Relaxed surfaces of BaPr2Se3 (P-3m1)

Miller indices refer to the conventional cell with roughly a = 4.4 Å, c = 10.8 Å. A slab's termination, or an adsorbate's site, needn't be the most stable one. Unless it was free, the lattice is the bulk crystal's, which may come from another functional.

A (10-12) slab (5 Ba, 10 Pr and 15 Se atoms), relaxed in r2SCAN+rVV10:
30
Lattice="4.3558 0 0 0 13.1428 0 0 0 28.4134" pbc="T T F"
Se 2.178 6.339 7.813
Se 2.178 2.182 7.901
Ba 0 8.802 7.954
Se 2.178 11.18 8.051
Pr 0 4.219 8.186
Pr 0 0.144 8.379
Pr 2.178 2.107 11.015
Se 0 4.265 11.055
Ba 2.178 6.653 11.08
Se 0 0.064 11.241
Se 0 9.022 11.156
Pr 2.178 11.171 11.156
Se 2.178 2.099 14.119
Ba 0 4.481 14.207
Pr 0 8.988 14.242
Se 2.178 11.052 14.207
Pr 0 13.117 14.171
Se 2.178 6.864 14.294
Se 0 8.898 17.173
Ba 2.178 2.31 17.333
Pr 2.178 10.934 17.257
Se 0 13.083 17.257
Se 0 4.697 17.358
Pr 2.178 6.855 17.399
Pr 0 8.818 20.034
Pr 0 4.743 20.227
Se 2.178 10.925 20.362
Ba 0 0.16 20.46
Se 2.178 6.78 20.513
Se 2.178 2.623 20.6

A (10-13) slab (10 Ba, 20 Pr and 30 Se atoms), relaxed in r2SCAN+rVV10:
60
Lattice="8.7117 0 0 2.1779 15.6168 0 0 0 28.7975" pbc="T T F"
Ba 8.712 0.439 7.86
Se 2.185 2.418 8.49
Se 6.526 2.417 8.491
Pr 4.357 4.326 9.197
Pr 8.71 4.393 9.216
Se 2.194 6.423 9.155
Se 6.517 6.427 9.163
Pr 8.718 8.343 9.81
Pr 4.348 8.361 9.799
Se 2.178 10.477 9.812
Se 6.533 10.479 9.771
Ba 4.369 12.848 10.333
Ba 8.697 12.845 10.334
Se 2.178 15.194 10.91
Se 6.533 15.182 10.986
Pr 2.186 1.677 11.441
Pr 6.524 1.676 11.44
Se 4.356 3.676 11.99
Se 8.711 3.658 11.974
Pr 2.157 5.728 12.199
Pr 6.554 5.729 12.203
Se 4.357 7.829 12.614
Se 8.71 7.843 12.637
Ba 6.534 10.189 13.045
Ba 2.178 10.182 13.062
Se 4.351 12.499 13.521
Se 8.716 12.498 13.521
Pr 2.178 14.59 13.943
Pr 6.534 14.555 13.966
Se 2.178 0.974 14.399
Se 6.534 0.974 14.399
Pr 8.712 3.01 14.831
Pr 4.356 2.976 14.855
Se 2.182 5.067 15.276
Se 6.529 5.067 15.276
Ba 4.356 7.383 15.735
Ba 8.712 7.376 15.752
Se 2.177 9.737 16.183
Se 6.535 9.723 16.16
Pr 4.377 11.838 16.598
Pr 8.691 11.837 16.595
Se 2.178 13.89 16.808
Se 6.535 13.908 16.824
Pr 2.169 0.272 17.357
Pr 6.543 0.273 17.357
Se 8.712 2.384 17.812
Se 4.356 2.372 17.888
Ba 2.164 4.717 18.465
Ba 6.548 4.72 18.463
Se 4.356 7.089 18.986
Se 8.712 7.087 19.027
Pr 2.185 9.204 18.998
Pr 6.527 9.223 18.988
Se 4.34 11.142 19.642
Se 8.728 11.139 19.635
Pr 2.176 13.24 19.6
Pr 6.536 13.173 19.581
Se 4.349 15.147 20.307
Se 8.719 15.148 20.307
Ba 4.356 1.51 20.937

A (10-11) slab (8 Ba, 16 Pr and 24 Se atoms), relaxed in r2SCAN+rVV10:
48
Lattice="8.7117 0 0 2.1779 11.4037 0 0 0 30.0396" pbc="T T F"
Ba 2.19 10.893 7.811
Se 4.322 8.819 8.369
Se 8.751 8.839 8.376
Pr 2.17 6.937 9.338
Pr 6.55 6.978 9.289
Se 8.699 4.938 9.53
Se 4.375 4.966 9.591
Pr 2.198 3.181 10.557
Pr 6.521 3.185 10.585
Se 8.711 1.03 10.665
Se 4.366 1.113 10.869
Ba 4.408 10.178 11.346
Ba 8.669 10.177 11.358
Se 6.537 7.844 12.033
Se 2.18 7.882 12.046
Pr 4.348 5.769 12.597
Pr 8.724 5.755 12.568
Se 2.185 3.84 13.342
Se 6.531 3.858 13.387
Pr 8.721 1.848 13.768
Pr 4.352 1.842 13.853
Se 4.353 11.212 14.43
Se 8.717 11.226 14.447
Ba 2.174 8.911 15.026
Ba 6.538 8.905 15.013
Se 4.359 6.604 15.61
Se 8.706 6.59 15.593
Pr 2.182 4.57 16.187
Pr 6.525 4.565 16.271
Se 4.348 2.572 16.698
Se 8.715 2.554 16.653
Pr 2.186 0.643 17.443
Pr 6.522 0.657 17.472
Se 6.532 9.934 17.994
Se 2.174 9.972 18.007
Ba 4.304 7.638 18.694
Ba 8.754 7.639 18.682
Se 2.168 5.299 19.17
Se 6.534 5.382 19.375
Pr 4.335 3.231 19.483
Pr 8.724 3.227 19.454
Se 2.159 1.446 20.449
Se 6.546 1.474 20.51
Pr 6.542 10.879 20.702
Pr 2.162 10.838 20.751
Se 4.389 8.997 21.671
Se 8.672 8.977 21.664
Ba 6.522 6.923 22.229
